Relaxed structures: CdInPSe

In CdInPSe, a fraction x of the Cd atoms was replaced by Zn. Every composition used one cell of 12 atoms with 3 of these sites, and the atoms and the lattice relaxed.

CdInPSe (R3m), relaxed in PBEsol (VASP):
{"group": "R3m", "cell": {"a": 4.208, "c": 20.905}, "sites": [["Cd", "3a", 0, 0, 0.0002], ["In", "3a", 0, 0, 0.4905], ["P", "3a", 0, 0, 0.1208], ["Se", "3a", 0, 0, 0.6171]]}

CdInPSe (R3m), relaxed in WC (SIESTA):
{"group": "R3m", "cell": {"a": 4.228, "c": 20.953}, "sites": [["Cd", "3a", 0, 0, 0.0003], ["In", "3a", 0, 0, 0.4904], ["P", "3a", 0, 0, 0.1206], ["Se", "3a", 0, 0, 0.6175]]}

ZnCd2In3P3Se3 (Cm), relaxed in r2SCAN (GPAW):
{"group": "Cm", "cell": {"a": 7.252, "b": 12.57, "c": 7.279, "beta": 109.34}, "sites": [["Cd", "4b", 0.0004, 0.3324, 0.9987], ["In", "2a", 0.4889, 0, 0.4713], ["In", "4b", 0.4903, 0.3364, 0.4712], ["P", "2a", 0.1151, 0, 0.342], ["P", "4b", 0.1206, 0.3322, 0.3664], ["Se", "2a", 0.1362, 0.5, 0.8591], ["Se", "4b", 0.1118, 0.1568, 0.8578], ["Zn", "2a", 0.4996, 0.5, 0.9978]]}

ZnCd2In3P3Se3 (Cm), relaxed in HSE06 (VASP):
{"group": "Cm", "cell": {"a": 7.27, "b": 12.595, "c": 7.305, "beta": 109.41}, "sites": [["Cd", "4b", 0.4998, 0.1675, 0.0015], ["In", "2a", 0.0106, 0.5, 0.5286], ["In", "4b", 0.0097, 0.1639, 0.5287], ["P", "2a", 0.3839, 0.5, 0.6551], ["P", "4b", 0.3791, 0.1677, 0.6333], ["Se", "2a", 0.3653, 0, 0.1422], ["Se", "4b", 0.3882, 0.3426, 0.1433], ["Zn", "2a", 0.0006, 0, 0.0023]]}

ZnCd2In3P3Se3 (Cm), relaxed in WC (SIESTA):
{"group": "Cm", "cell": {"a": 7.26, "b": 12.58, "c": 7.279, "beta": 109.37}, "sites": [["Cd", "4b", 0.0001, 0.3325, 0.9985], ["In", "2a", 0.4891, 0, 0.4709], ["In", "4b", 0.4902, 0.3359, 0.4708], ["P", "2a", 0.1156, 0, 0.3434], ["P", "4b", 0.1202, 0.3323, 0.3642], ["Se", "2a", 0.1352, 0.5, 0.8599], ["Se", "4b", 0.1126, 0.1578, 0.8588], ["Zn", "2a", 0.5, 0.5, 0.9993]]}

Zn2CdIn3P3Se3 (Cm), relaxed in HSE06 (VASP):
{"group": "Cm", "cell": {"a": 7.204, "b": 12.48, "c": 7.196, "beta": 109.53}, "sites": [["Cd", "2a", 0.166, 0.5, 0.9955], ["In", "2a", 0.1571, 0, 0.4712], ["In", "4b", 0.1564, 0.3307, 0.4712], ["P", "2a", 0.2872, 0.5, 0.3683], ["P", "4b", 0.283, 0.1657, 0.3477], ["Se", "2a", 0.2717, 0, 0.8629], ["Se", "4b", 0.2964, 0.3237, 0.8636], ["Zn", "4b", 0.1663, 0.1661, 0.9976]]}

ZnInPSe (started in R3m), relaxed in HSE06 (VASP):
{"group": "Cm", "cell": {"a": 7.136, "b": 4.119, "c": 7.104, "beta": 109.63}, "sites": [["In", "2a", 0.4904, 0, 0.4713], ["P", "2a", 0.1164, 0, 0.3493], ["Se", "2a", 0.123, 0.5, 0.8688], ["Zn", "2a", 0.4989, 0.5, 0.9966]]}

ZnInPSe (R3m), relaxed in WC (SIESTA):
{"group": "R3m", "cell": {"a": 4.116, "c": 20.03}, "sites": [["In", "3a", 0, 0, 0.4903], ["P", "3a", 0, 0, 0.1158], ["Se", "3a", 0, 0, 0.6236], ["Zn", "3a", 0, 0, 0.999]]}
